Relaxed surfaces of SrCo2LaPrThO8 (P4mm)

Miller indices refer to the conventional cell with roughly a = 4.0 Å, c = 12.5 Å. A slab's termination, or an adsorbate's site, needn't be the most stable one. Unless it was free, the lattice is the bulk crystal's, which may come from another functional.

A (103) slab (16 Co, 8 La, 64 O, 8 Pr, 8 Sr and 8 Th atoms, net moment 4 μB), relaxed in r2SCAN with the first 46 atoms held:
112
Lattice="7.9214 0 0 -3.8539 17.2834 0 0 0 27.2072" pbc="T T F"
La 1.927 7.654 11.521
La 5.888 7.657 11.523
Co -0.071 4.891 11.631
Co 3.89 4.888 11.629
O 1.905 4.913 11.651
O 5.874 4.912 11.653
Sr 1.891 2.315 11.92
Sr 5.852 2.306 11.911
Th -0.036 10.973 11.936
Th 3.925 10.971 11.933
O -2.023 16.981 12.162
Co 0 17 12.187
O 2.023 16.974 12.169
Co 3.961 16.998 12.185
Pr -1.998 14.269 12.329
Pr 1.963 14.265 12.325
O -0.053 8.595 12.409
O 3.907 8.594 12.411
O -2.019 11.983 12.89
O 1.948 11.982 12.891
O 3.873 3.549 13.093
O -0.09 3.554 13.087
O -0.013 15.587 13.635
O 3.938 15.646 13.572
O 1.91 7.233 13.848
O 5.869 7.233 13.848
O -0.053 10.619 14.331
O 3.906 10.623 14.327
La 1.891 4.934 14.399
La 5.852 4.932 14.397
Co -0.107 2.165 14.505
O 1.877 2.189 14.529
Co 3.854 2.168 14.507
O 5.83 2.191 14.527
Th -0.071 8.248 14.809
Th 3.89 8.251 14.812
Sr -1.998 16.867 14.788
Sr 1.963 16.876 14.796
O -1.973 14.251 15.045
O 1.902 14.258 15.038
Co -0.036 14.275 15.061
Co 3.925 14.277 15.063
Pr -2.034 11.543 15.201
Pr 1.927 11.547 15.205
O -0.089 5.871 15.287
O 3.872 5.872 15.286
O -2.013 12.815 8.114
O 1.951 12.815 8.115
O -0.058 3.855 8.297
O -0.016 16.088 8.547
O 3.938 16.069 8.532
O 1.998 7.835 8.647
Co -0.031 7.686 8.726
O 5.83 7.832 8.656
La -2.006 10.503 8.673
La 1.936 10.507 8.672
Co 3.915 7.609 8.758
Sr 1.844 5.015 9.087
Sr 5.993 5.043 9.091
Th -0.026 13.788 9.053
Th 3.936 13.774 9.051
O 2.119 2.424 9.293
O 5.627 2.449 9.294
Co -0.09 2.46 9.348
Co 3.874 2.302 9.425
O -0.036 11.326 9.448
O 3.926 11.3 9.433
Pr -2.012 16.98 9.429
Pr 1.977 16.974 9.45
O -2 14.772 10.035
O 1.955 14.766 10.037
O 3.913 6.229 10.188
O -0.041 6.319 10.261
O -0.099 1.065 10.631
O 3.852 0.929 10.805
O -2.019 10.02 10.918
O 1.939 10.02 10.917
O -0.025 13.334 11.356
O 3.94 13.322 11.352
O -2.029 9.22 15.76
O 1.894 9.22 15.759
O -0.146 0.897 15.97
O 3.82 0.87 16.014
O 3.901 12.924 16.296
O -0.044 12.831 16.499
O 1.882 4.443 16.668
O 5.846 4.451 16.669
O -0.076 7.792 17.141
O 3.885 7.918 17.233
Co -0.003 16.791 17.328
Co 3.919 16.788 17.302
O -2.176 16.931 17.257
O 2.074 16.954 17.269
La 1.872 2.225 17.373
La 5.82 2.24 17.378
Th -0.09 5.461 17.662
Th 3.868 5.526 17.672
Sr -2 14.253 17.748
Co 3.901 11.665 17.775
Sr 1.896 14.239 17.76
O -2.264 11.435 17.851
O 2.146 11.431 17.858
Co -0.08 11.5 17.858
Pr 1.797 8.765 18.048
Pr -1.95 8.757 18.05
O -0.106 3.146 18.194
O 3.851 3.187 18.192
O 3.908 15.395 18.303
O -0.048 15.432 18.394
O 1.886 6.411 18.594
O 5.87 6.409 18.597
O -0.075 10.048 18.881

A (103) slab (16 Co, 8 La, 64 O, 8 Pr, 8 Sr and 8 Th atoms, net moment 2 μB), relaxed in r2SCAN with the first 48 atoms held:
112
Lattice="7.9214 0 0 -3.8539 17.2834 0 0 0 26.6653" pbc="T T F"
La 1.927 7.654 11.521
La 5.888 7.657 11.523
O -0.019 13.346 11.45
O 3.944 13.342 11.455
Co -0.071 4.891 11.631
Co 3.89 4.888 11.629
O 1.905 4.913 11.651
O 5.874 4.912 11.653
Sr 1.891 2.315 11.92
Sr 5.852 2.306 11.911
Th -0.036 10.973 11.936
Th 3.925 10.971 11.933
O -2.023 16.981 12.162
Co 0 17 12.187
O 2.023 16.974 12.169
Co 3.961 16.998 12.185
Pr -1.998 14.269 12.329
Pr 1.963 14.265 12.325
O -0.053 8.595 12.409
O 3.907 8.594 12.411
O -2.019 11.983 12.89
O 1.948 11.982 12.891
O 3.873 3.549 13.093
O -0.09 3.554 13.087
O -0.013 15.587 13.635
O 3.938 15.646 13.572
O 1.91 7.233 13.848
O 5.869 7.233 13.848
O -0.053 10.619 14.331
O 3.906 10.623 14.327
La 1.891 4.934 14.399
La 5.852 4.932 14.397
Co -0.107 2.165 14.505
O 1.877 2.189 14.529
Co 3.854 2.168 14.507
O 5.83 2.191 14.527
Th -0.071 8.248 14.809
Th 3.89 8.251 14.812
Sr -1.998 16.867 14.788
Sr 1.963 16.876 14.796
O -1.973 14.251 15.045
O 1.902 14.258 15.038
Co -0.036 14.275 15.061
Co 3.925 14.277 15.063
Pr -2.034 11.543 15.201
Pr 1.927 11.547 15.205
O -0.089 5.871 15.287
O 3.872 5.872 15.286
O 6.036 8.123 8.089
O -2.013 12.838 8.102
O 1.946 12.816 8.13
O 0.036 3.713 8.324
O 3.783 3.789 8.483
O 3.931 16.04 8.538
La -2.012 10.587 8.647
O -0.01 16.058 8.565
O 1.455 8.037 8.693
La 1.926 10.466 8.691
Co -0.261 7.616 8.771
Sr 5.931 4.642 8.943
Sr 1.864 5.096 8.933
Co 4.663 7.341 8.911
Th -0.009 13.792 9.077
Th 3.918 13.778 9.076
O 2.011 2.076 9.404
O 5.674 2.197 9.402
Co 0.047 2.36 9.42
Co 3.823 2.367 9.449
Pr -2.01 16.954 9.411
Pr 1.979 17.008 9.432
O -0.026 11.343 9.49
O 3.916 11.322 9.475
O -2 14.718 10.057
O 1.957 14.747 10.06
O 3.848 6.402 10.213
O -0.165 6.327 10.259
O -0.128 0.987 10.715
O 3.858 0.98 10.793
O -2.018 10.011 10.918
O 1.949 10.019 10.957
O -2.051 9.214 15.813
O 1.903 9.201 15.771
O 3.789 0.895 16.027
O -0.152 0.97 16.02
O 4.002 12.886 16.431
O 0.04 12.851 16.472
O 1.884 4.445 16.681
O 5.852 4.459 16.683
O 3.88 7.883 17.243
O 2.019 16.986 17.243
La 1.866 2.184 17.336
La 5.847 2.217 17.348
O -0.068 7.906 17.259
Co 3.865 16.831 17.342
O -2.238 16.932 17.269
Co 0.059 16.801 17.353
Th -0.075 5.437 17.672
Th 3.86 5.427 17.669
Co -0.765 11.878 17.763
Sr 1.886 14.228 17.774
Sr -2.094 14.534 17.794
Co 4.059 11.584 17.923
Pr 1.923 8.745 18.01
O 2.352 11.162 18.033
Pr 5.861 8.648 18.052
O -0.095 3.185 18.207
O 3.854 3.173 18.188
O -0.037 15.436 18.436
O 3.789 15.5 18.438
O -2.193 11.099 18.516
O 1.906 6.398 18.606
O 5.859 6.378 18.628

A (102) slab (16 Co, 8 La, 64 O, 8 Pr, 8 Sr and 8 Th atoms, net moment 4 μB), relaxed in r2SCAN with the first 42 atoms held:
112
Lattice="7.9214 0 0 0.0712 14.8421 0 0 0 29.1918" pbc="T T F"
O 3.873 1.223 12.815
O 7.832 1.226 12.81
O 1.952 4.925 12.812
O 5.827 4.931 12.803
Co 3.89 4.952 12.823
Co 7.85 4.954 12.824
O 3.906 8.893 12.964
O 7.869 8.889 12.971
O 1.944 12.65 12.998
O 5.906 12.65 12.998
Pr 1.891 2.298 13.49
Pr 5.852 2.303 13.493
Th 3.925 13.832 13.744
Th 7.886 13.835 13.746
La 1.927 10.499 13.982
La 5.888 10.501 13.983
O 3.867 3.894 14.446
O 1.877 0.168 14.488
O 5.831 0.168 14.486
O 7.837 3.848 14.519
O 1.905 7.835 14.641
Co 3.89 7.806 14.624
O 5.874 7.834 14.643
Co 7.85 7.809 14.626
O 3.907 11.593 14.673
O 7.868 11.594 14.672
Sr 1.891 5.338 15.408
Sr 5.852 5.328 15.402
O 1.831 2.817 16.153
Co 3.854 2.84 16.174
O 5.877 2.811 16.161
Co 7.815 2.838 16.172
O 3.906 13.955 16.159
O 7.869 13.952 16.164
O 3.873 6.775 16.32
O 7.831 6.78 16.313
O 1.91 10.536 16.347
O 5.869 10.536 16.347
Pr 1.856 0.189 16.842
Pr 5.816 0.185 16.839
Th 3.89 11.722 17.095
Th 7.85 11.718 17.093
O 7.866 8.252 8.223
Sr 1.825 9.534 8.91
Sr 5.984 9.538 8.852
O 3.862 3.306 9.41
O 7.828 3.328 9.456
O 2.14 7.097 9.513
O 5.643 7.105 9.494
Co 7.857 7.076 9.517
O 5.84 0.054 9.647
O 3.908 10.925 9.602
O 1.875 0.045 9.653
Co 3.893 6.939 9.677
O 7.864 11.079 9.707
Pr 5.828 4.349 10.127
Pr 1.903 4.353 10.136
Th 3.861 1.129 10.407
Th 7.825 1.141 10.407
La 1.932 12.694 10.61
La 5.918 12.708 10.602
O 7.832 5.981 11.058
O 1.888 2.324 11.166
O 5.842 2.325 11.166
O 3.882 5.77 11.22
Co 3.9 9.958 11.261
O 5.897 9.981 11.302
Co 7.868 9.992 11.321
O 3.924 13.745 11.31
O 7.886 13.761 11.323
O 1.917 9.951 11.365
Sr 1.927 7.44 12.1
Sr 5.883 7.491 12.076
La 1.879 8.377 17.331
La 5.846 8.375 17.326
O 7.837 1.871 17.704
O 5.857 12.858 17.849
O 3.887 1.735 17.934
O 1.944 12.868 17.859
Co 3.903 5.729 17.982
Co 7.853 5.734 17.984
O 1.914 5.766 18.032
O 5.876 5.752 18.031
O 3.879 9.434 18.049
O 7.838 9.519 18.084
Sr 5.895 3.215 18.815
Sr 1.918 3.265 18.772
Co 7.858 0.841 19.389
O 6.13 0.53 19.486
O 1.699 0.614 19.451
Co 3.786 0.692 19.547
O 3.906 11.721 19.477
O 3.921 4.712 19.621
O 7.875 4.739 19.648
O 7.871 11.898 19.578
O 1.904 8.375 19.673
O 5.883 8.359 19.671
Pr 2.041 12.839 20.192
Pr 5.784 12.853 20.182
Th 3.902 9.542 20.434
Th 7.857 9.626 20.445
La 1.914 6.35 20.763
La 5.91 6.336 20.756
O 3.923 14.287 20.792
O 1.944 10.662 21.185
O 5.866 10.654 21.18
Co 3.936 3.706 21.269
Co 7.844 3.7 21.273
O 1.933 3.783 21.349
O 5.89 3.731 21.429
O 3.91 7.354 21.401
O 7.864 7.399 21.418

A (101) slab (12 Co, 6 La, 48 O, 6 Pr, 6 Sr and 6 Th atoms, net moment 4 μB), relaxed in r2SCAN with the first 34 atoms held:
84
Lattice="7.9214 0 0 -3.9251 13.1617 0 0 0 27.0837" pbc="T T F"
O -2.094 7.942 11.597
O 1.952 7.939 11.607
Co -0.071 7.97 11.611
Co 3.89 7.967 11.61
O -0.089 1.699 11.71
O 3.872 1.699 11.708
O -0.09 4.362 12.546
O 3.873 4.36 12.552
O -2.048 11.218 12.637
Co -0.071 11.189 12.627
O 1.905 11.218 12.635
Co 3.89 11.186 12.626
Pr 1.891 5.571 12.931
Pr 5.852 5.576 12.932
O 3.867 7.358 13.45
O -0.084 7.332 13.531
O 1.873 1.103 13.597
O 5.835 1.103 13.597
Th -0.107 2.44 14.019
Th 3.854 2.436 14.018
Sr -2.069 8.987 14.009
Sr 1.891 8.999 14.012
O 1.877 3.764 14.438
O 5.831 3.765 14.436
O -0.09 10.623 14.521
O 3.873 10.621 14.528
La -2.069 12.435 15.097
La 1.891 12.438 15.097
O 5.877 6.747 15.384
Co -0.107 6.776 15.387
O 1.831 6.75 15.374
Co 3.854 6.778 15.388
O -0.125 0.508 15.485
O 3.836 0.507 15.487
O 1.925 8.958 7.802
O -2.095 8.94 7.887
Co -0.023 9.039 7.954
Co 3.869 9.033 7.962
O 3.866 5.547 8.763
O -0.088 5.574 8.783
O -2.029 12.333 8.793
Co -0.088 12.27 8.912
O 1.927 12.315 8.89
Co 3.941 12.276 8.906
Pr 1.905 6.714 9.193
Pr 5.837 6.704 9.178
O 1.891 2.461 9.813
O 5.852 2.465 9.809
O -0.09 8.535 9.787
O 3.865 8.495 9.835
Sr -2.052 10.184 10.248
Th -0.091 3.673 10.257
Th 3.873 3.668 10.26
Sr 1.933 10.176 10.268
O 1.889 5.001 10.696
O 5.851 4.996 10.701
O -0.049 11.804 10.782
O 3.913 11.811 10.778
La 5.856 0.547 11.21
La 1.893 0.551 11.215
O -0.112 3.136 16.329
O 3.852 3.14 16.327
Co -0.081 10.041 16.42
Co 3.878 10.03 16.415
O -2.049 10.108 16.439
O 1.904 10.111 16.441
Pr 1.864 4.353 16.703
Pr 5.829 4.356 16.699
O -0.101 6.178 17.133
O 3.836 6.161 17.186
O -2.052 13.045 17.363
O 1.909 13.047 17.364
Sr -2.042 7.849 17.64
Sr 1.895 7.851 17.657
Th -0.109 1.252 17.779
Th 3.852 1.257 17.778
O 1.869 2.482 18.237
O 5.832 2.484 18.236
O 3.911 9.481 18.24
O -0.051 9.486 18.262
La -2.027 11.32 18.786
La 1.927 11.324 18.791
O -0.059 12.495 19.246
O 3.901 12.488 19.244

A (203) slab (24 Co, 12 La, 96 O, 12 Pr, 12 Sr and 12 Th atoms, net moment 6 μB), relaxed in r2SCAN with the first 70 atoms held:
168
Lattice="7.9214 0 0 -3.8539 27.7732 0 0 0 27.812" pbc="T T F"
O 1.906 3.569 11.812
O 5.873 3.568 11.813
O -0.019 17.456 11.81
O 3.944 17.454 11.815
La -1.963 26.805 11.856
La 1.998 26.802 11.855
Sr 1.927 8.801 12.098
Sr 5.888 8.812 12.103
O 3.872 0.199 12.407
O 7.832 0.198 12.409
O 1.944 14.085 12.408
O 5.906 14.085 12.408
Pr -1.998 18.607 12.358
Pr 1.963 18.602 12.355
O -0.052 10.348 12.835
O 3.906 10.352 12.828
O -1.976 24.236 12.832
Co 0 24.209 12.818
O 1.976 24.237 12.83
Co 3.961 24.206 12.817
Th 3.925 15.349 13.006
Th -0.036 15.352 13.008
O 5.827 6.399 13.146
O 3.938 20.301 13.112
Co -0.071 6.424 13.164
O 1.952 6.394 13.156
Co 3.89 6.422 13.163
O -0.013 20.265 13.19
O -0.09 2.722 13.599
O 3.873 2.72 13.605
La 1.927 12.068 13.645
La 5.888 12.071 13.646
O -2.019 16.608 13.601
O 1.948 16.607 13.603
Sr -1.998 21.84 13.888
Sr 1.963 21.851 13.893
Pr 1.891 3.868 14.145
Pr 5.852 3.873 14.148
O -0.053 13.238 14.197
O 3.907 13.237 14.199
O -1.981 27.125 14.198
O 1.981 27.124 14.198
Co -0.071 9.475 14.608
O 1.905 9.503 14.62
Co 3.89 9.472 14.607
O 5.874 9.503 14.622
O -0.019 23.391 14.618
O 3.944 23.388 14.625
Th 3.854 0.615 14.796
Th 7.815 0.618 14.798
O 3.867 5.568 14.902
O -1.973 19.434 14.946
O 1.902 19.438 14.936
O -0.084 5.531 14.98
Co -0.036 19.461 14.953
Co 3.925 19.464 14.954
O 1.877 1.874 15.393
O 5.831 1.874 15.391
O -0.053 15.759 15.395
O 3.906 15.762 15.389
La -1.998 25.108 15.435
La 1.963 25.111 15.436
Sr 1.891 7.117 15.683
Sr 5.852 7.106 15.678
Pr -2.034 16.908 15.935
Pr 1.927 16.913 15.937
O 1.91 12.391 15.988
O 5.869 12.391 15.988
O -0.018 26.277 15.989
O 3.943 26.278 15.987
O -0.054 9.142 8.191
O -0.03 19.146 8.273
O 3.923 19.136 8.255
Sr 1.827 10.486 8.721
Sr 5.983 10.485 8.667
O -2.015 15.888 8.796
O 1.945 15.879 8.804
Pr -2.028 20.21 8.929
Pr 1.952 20.215 8.942
O 3.91 11.965 9.251
O -0.058 12.124 9.332
Th -0.029 17.047 9.427
Th 3.928 17.038 9.43
Co -0.085 8.114 9.608
O 2.154 8.15 9.597
O 5.654 8.149 9.587
O -0.021 21.924 9.697
O 3.945 21.891 9.712
Co 3.903 7.989 9.787
O 3.878 4.332 9.96
O -0.078 4.359 9.997
La 1.932 13.814 10.037
La 5.915 13.831 10.026
O -2.01 18.297 10.054
O 1.952 18.294 10.055
Sr -1.971 23.493 10.437
Sr 2.006 23.476 10.45
Pr 5.842 5.445 10.544
O 1.896 1.111 10.616
O 5.854 1.112 10.615
Pr 1.915 5.457 10.556
O -0.037 14.978 10.607
O 3.922 14.962 10.599
Co 3.905 11.197 11.015
O 5.897 11.228 11.042
Co -0.056 11.236 11.068
O 1.917 11.21 11.106
O 0.027 25.052 11.104
O 3.987 25.05 11.096
Th -0.082 2.287 11.219
Th 3.877 2.283 11.221
O -0.084 7.208 11.267
O -2.045 21.06 11.336
Co -0.016 21.143 11.419
O 2.008 21.053 11.356
Co 3.944 21.121 11.39
O 3.89 7.004 11.453
O -0.107 8.69 16.351
O 3.857 8.7 16.366
O -1.984 22.618 16.45
Co 0.007 22.582 16.39
Co 3.968 22.571 16.394
O 1.988 22.613 16.456
Th -0.065 13.677 16.573
Th 3.895 13.677 16.575
O 2.065 4.591 16.723
Co 3.844 4.799 16.67
O -0.027 18.596 16.654
O 3.912 18.656 16.651
O 5.6 4.548 16.756
Co -0.054 4.694 16.773
O -0.108 0.928 17.145
O 3.854 1.064 17.219
O -2.039 14.819 17.156
O 1.92 14.823 17.16
La 1.894 10.48 17.284
La 5.853 10.478 17.278
Sr -1.965 20.213 17.467
Sr 1.971 20.215 17.499
Pr 1.764 2.129 17.72
Pr 5.937 2.139 17.717
O -0.084 11.565 17.795
O 3.877 11.569 17.799
O -1.98 25.405 17.76
O 1.974 25.411 17.757
Co 0.014 7.919 18.104
Co 3.987 7.915 18.101
O -0.107 3.593 18.169
O 1.91 7.979 18.227
O 5.9 7.98 18.227
O 0.013 21.784 18.158
O 3.985 21.753 18.155
Co 0.018 17.904 18.437
Th 0 26.737 18.359
Th 3.956 26.666 18.37
O -2.041 17.891 18.454
O 1.969 17.859 18.548
Co 3.913 17.903 18.45
O 1.854 0.08 18.975
O 5.85 0.077 18.98
La -1.95 23.528 19.072
La 1.98 23.531 19.084
O 0.006 24.647 19.597
O 3.973 24.604 19.594
Co -0.026 20.994 19.912
Co 4.02 20.99 19.903
O 1.978 21.078 19.986
O -1.955 21.035 20.085

A (001) slab (8 Co, 4 La, 32 O, 4 Pr, 4 Sr and 4 Th atoms, net moment 3.8 μB), relaxed in r2SCAN with the first 16 atoms held:
56
Lattice="7.9214 0 0 0.0712 7.9211 0 0 0 28.2254" pbc="T T F"
Th 0 0 12.446
Th 3.996 3.961 12.446
Th 3.961 0 12.45
Th 0.036 3.961 12.45
O 1.977 0.001 13.84
O 0.019 1.977 13.84
O 3.978 1.983 13.84
O 2.019 3.96 13.84
O 5.974 3.961 13.84
O 4.015 5.938 13.84
O 7.974 5.944 13.84
O 6.015 7.92 13.84
Pr 1.998 1.98 15.114
Pr 5.959 1.98 15.109
Pr 2.034 5.941 15.109
Pr 5.994 5.941 15.114
Co 0 0 7.629
Co 0.036 3.961 7.892
O 0.023 1.654 8.096
O 7.97 6.267 8.096
O 1.779 3.955 8.224
O 6.214 3.966 8.224
La 1.932 2.071 9.756
La 6.031 2.079 9.755
La 1.962 5.842 9.755
La 6.061 5.85 9.756
O 5.958 0.002 11.001
O 3.98 1.998 10.969
O 4.012 5.923 10.969
O 2.035 7.919 11.001
O 0.019 2.011 11.067
O 2.01 3.959 11.111
O 5.983 3.962 11.111
O 0.053 5.91 11.067
Co 0 0 16.942
O 1.977 0.004 16.888
O 3.975 1.983 16.922
O 4.017 5.938 16.922
O 6.016 7.917 16.888
Co 3.961 0 17.048
O 0.043 1.989 17.025
O 6.08 3.94 17.012
O 1.913 3.981 17.012
O 7.95 5.933 17.025
Co 0.036 3.961 17.069
Co 3.996 3.961 17.149
Sr 5.942 1.841 18.62
Sr 2.04 1.887 18.623
Sr 5.953 6.034 18.623
Sr 2.051 6.08 18.62
O 2.209 0.023 20.062
Co 3.961 0 20.14
O 3.999 2.272 20.072
O 3.993 5.649 20.072
O 5.783 7.898 20.062
Co 3.996 3.961 20.239

A (001) slab (8 Co, 4 La, 32 O, 4 Pr, 4 Sr and 4 Th atoms, net moment 3.6 μB), relaxed in r2SCAN with the first 16 atoms held:
56
Lattice="7.9214 0 0 0.0712 7.9211 0 0 0 28.2254" pbc="T T F"
Th 0 0 12.446
Th 3.996 3.961 12.446
Th 3.961 0 12.45
Th 0.036 3.961 12.45
O 1.977 0.001 13.84
O 0.019 1.977 13.84
O 3.978 1.983 13.84
O 2.019 3.96 13.84
O 5.974 3.961 13.84
O 4.015 5.938 13.84
O 7.974 5.944 13.84
O 6.015 7.92 13.84
Pr 1.998 1.98 15.114
Pr 5.959 1.98 15.109
Pr 2.034 5.941 15.109
Pr 5.994 5.941 15.114
Co 0 0 7.625
Co 0.036 3.961 7.876
O 0.023 1.656 8.087
O 7.97 6.265 8.087
O 1.774 3.955 8.217
O 6.219 3.966 8.217
La 1.933 2.069 9.757
La 6.03 2.077 9.755
La 1.963 5.844 9.755
La 6.06 5.852 9.757
O 5.959 0.002 10.996
O 3.98 1.997 10.963
O 4.012 5.924 10.963
O 2.034 7.919 10.996
O 0.019 2.011 11.062
O 2.01 3.959 11.105
O 5.983 3.962 11.105
O 0.053 5.91 11.062
Co 0 0 16.922
O 1.98 0.019 16.892
O 3.989 1.983 16.927
O 4.004 5.938 16.927
O 6.013 7.902 16.892
Co 3.961 0 17.05
O 7.925 1.997 17.002
O 1.911 3.948 16.977
O 6.082 3.973 16.977
O 0.067 5.924 17.002
Co 0.036 3.961 17.051
Co 3.996 3.961 17.242
Sr 2.008 1.878 18.615
Sr 5.943 1.862 18.616
Sr 5.984 6.043 18.615
Sr 2.05 6.059 18.616
Co 3.996 3.961 19.905
O 2.21 0.006 20.032
O 5.783 7.915 20.032
Co 3.961 0 20.084
O 3.973 2.278 20.082
O 4.019 5.643 20.082

A (100) slab (24 Co, 12 La, 96 O, 12 Pr, 12 Sr and 12 Th atoms, net moment 8 μB), relaxed in r2SCAN:
168
Lattice="7.9214 0 0 0 25.1034 0 0 0 27.5319" pbc="T T F"
O 1.884 4.97 7.683
O 5.854 4.962 7.695
O 1.894 7.646 7.698
O 5.837 7.638 7.694
O 1.855 1.441 7.826
O 5.798 1.442 7.833
Th 3.868 6.303 7.842
Th 7.827 6.311 7.847
O 1.853 11.045 7.848
Co 3.743 1.514 7.935
Co 7.693 1.508 7.94
Co 3.795 10.973 7.995
O 5.879 11.017 7.951
Co 7.834 10.972 7.997
La 1.887 3.625 9.592
La 5.85 3.622 9.608
Pr 5.831 8.936 9.641
O 3.871 4.929 9.665
O 7.832 4.94 9.668
O 3.863 7.635 9.688
O 7.828 7.654 9.68
Pr 1.893 8.934 9.653
O 3.867 1.771 9.833
O 7.84 1.774 9.825
O 3.87 10.714 9.866
O 7.819 10.741 9.936
Sr 1.885 12.57 9.914
Sr 5.811 12.578 9.943
O 3.853 14.189 9.921
O 7.825 14.168 9.943
La 1.888 16.135 9.933
O 3.871 17.279 9.865
O 7.819 17.275 9.861
O 3.856 20.368 9.883
O 7.821 20.392 9.903
Sr 1.883 25.058 9.907
Sr 5.814 25.089 9.946
La 5.842 16.109 9.966
O 7.807 23.473 10.021
Pr 1.892 21.555 10.068
Pr 5.824 21.552 10.057
O 3.857 23.431 10.058
O 1.885 1.684 11.742
O 1.893 4.871 11.672
O 5.852 4.879 11.67
O 1.888 7.678 11.672
O 5.854 7.675 11.677
Th 3.864 18.827 11.717
Th 7.825 18.828 11.707
Co 3.86 1.703 11.788
O 5.85 1.687 11.797
Co 7.833 1.697 11.781
Th 3.871 6.278 11.752
Th 7.834 6.288 11.752
O 1.981 10.844 11.791
Co 3.859 10.83 11.805
O 5.749 10.834 11.807
Co 7.818 10.831 11.821
Co 7.818 14.237 11.828
Co 3.87 14.26 11.827
O 1.889 14.366 11.819
O 1.885 17.438 11.794
O 5.846 17.443 11.804
O 5.841 20.192 11.847
O 5.84 14.369 11.885
O 1.884 20.19 11.853
O 1.941 23.255 11.885
O 5.78 23.254 11.882
Co 3.86 23.382 11.892
Co 7.829 23.429 11.877
O 3.881 1.715 13.744
O 7.826 1.726 13.732
La 1.892 3.598 13.701
La 5.855 3.622 13.693
O 3.869 4.899 13.719
O 7.84 4.909 13.72
O 3.878 7.656 13.71
O 7.836 7.674 13.701
Pr 1.908 8.936 13.683
Pr 5.847 8.935 13.684
O 3.856 10.811 13.746
O 7.852 10.811 13.723
Sr 1.883 0.023 13.769
Sr 5.843 12.527 13.776
Sr 1.9 12.575 13.763
O 3.878 14.277 13.8
O 7.823 14.267 13.787
La 1.89 16.15 13.831
La 5.849 16.174 13.839
O 3.864 17.46 13.812
O 7.835 17.451 13.813
O 3.868 20.225 13.831
O 7.826 20.208 13.822
Pr 1.875 21.488 13.849
Pr 5.857 21.487 13.848
O 3.852 23.362 13.808
O 7.849 23.363 13.785
Sr 5.861 25.079 13.756
O 5.864 1.818 15.647
O 1.841 10.703 15.646
Co 7.844 10.83 15.64
Co 3.887 1.686 15.704
Co 7.834 1.708 15.704
O 1.894 1.815 15.713
O 1.898 4.886 15.738
O 5.858 4.891 15.728
O 1.898 7.638 15.679
O 5.863 7.64 15.685
O 5.924 10.702 15.65
Co 3.875 10.877 15.655
O 5.854 14.239 15.735
Co 7.844 14.255 15.743
O 1.802 23.396 15.741
Co 3.886 23.383 15.711
O 5.955 23.386 15.725
Co 7.845 23.382 15.727
Th 3.879 6.277 15.825
Th 7.84 6.276 15.815
O 1.898 14.236 15.79
Co 3.871 14.249 15.751
Th 3.87 18.84 15.78
Th 7.833 18.83 15.78
O 1.89 17.423 15.86
O 5.853 17.431 15.862
O 1.895 20.23 15.859
O 5.85 20.227 15.855
Pr 1.891 9.003 17.464
Pr 5.88 9 17.475
O 3.897 10.921 17.511
O 7.847 10.879 17.474
Sr 1.898 0.018 17.618
Sr 5.893 0.026 17.588
O 3.879 1.617 17.589
O 7.851 1.638 17.61
La 1.895 3.583 17.599
La 5.862 3.558 17.566
O 3.883 7.84 17.629
O 7.849 7.816 17.649
Sr 1.899 12.506 17.625
Sr 5.891 12.537 17.586
O 3.885 23.293 17.596
O 3.885 4.723 17.671
O 7.833 4.727 17.666
O 3.864 14.326 17.707
O 7.837 14.323 17.699
O 7.834 23.266 17.666
O 7.842 20.187 17.844
La 1.896 16.177 17.94
La 5.854 16.174 17.924
O 3.872 17.491 17.864
O 7.833 17.48 17.867
O 3.877 20.206 17.851
Pr 1.89 21.486 17.879
Pr 5.873 21.487 17.891
Co 3.87 23.524 19.535
Co 7.909 23.524 19.537
Co 0.039 14.065 19.597
Co 4.011 14.06 19.592
O 5.825 23.568 19.58
O 1.928 13.993 19.706
O 5.906 13.994 19.699
Th 3.877 18.863 19.685
Th 7.837 18.855 19.69
O 1.93 23.597 19.684
O 1.898 17.521 19.848
O 5.85 17.514 19.837
O 1.889 20.198 19.834
O 5.868 20.189 19.838
